Crystal record: Bi8TeSe3O2 (Pm)

Bi8TeSe3O2 was built from Bi4Se2S (R-3m; itself a constructed crystal) by replacing 25% of the Se by Te in an ordered pattern, then replacing S by O.

Method
We optimised the atoms and lattice with plane-wave r2SCAN+D3(BJ) in VASP, keeping the symmetry. For comparison we relaxed it with rev-vdW-DF2 (VASP).

Computing times, on virtual CPUs of a shared Intel Xeon server
Method | k-points | One run
r2SCAN+D3(BJ) (VASP) | 8×5×3 | not given
r2SCAN+D3(BJ) (GPAW) | 8×5×3 | 17 min on 8 CPUs
rev-vdW-DF2 (VASP) | 8×5×3 | not given
mBEEF (VASP) | 8×5×3 | not given
One run is the wall time to compute the 14-atom cell from scratch, at fixed geometry with those k-points, plus any analysis of its bands, orbitals and charges, which differs between methods.

The density of states is a broadened average over interpolated bands, and can be 20% or more from the value at the Fermi level itself.

Structure
The crystal is monoclinic (Pm). Its primitive cell in extended XYZ format, in Å:
14
Lattice="-2.0384 -3.5306 0 -6.6201 3.8221 0.1042 2.3576 -1.3612 -13.2612" pbc="T T T"
O -5.92 3.418 -0.115
O -2.622 -0.84 -13.178
Te -0.035 -2.334 -10.14
Se -2.164 1.249 -10.23
Se -6.444 1.367 -3.022
Se -1.845 1.065 -2.876
Bi -4.378 2.528 -7.268
Bi -2.193 -1.088 -7.416
Bi 0.053 -0.031 -5.719
Bi -4.232 0.089 -5.51
Bi -4.36 2.517 -1.327
Bi -1.751 -1.343 -1.55
Bi -0.206 0.119 -11.733
Bi -4.184 0.062 -11.962

Properties
Method | Formation energy (eV/atom) | Volume per atom (Å³) | Density of states within 0.4 eV of E_F (states/eV per atom)
r2SCAN+D3(BJ) | −0.395 | 29.44 | 0.21
rev-vdW-DF2 | −0.387 | 28.91 | 0.26

It has no band gap in r2SCAN+D3(BJ). The tight-binding model GFN1-xTB has no result, as it relaxes the crystal to another structure.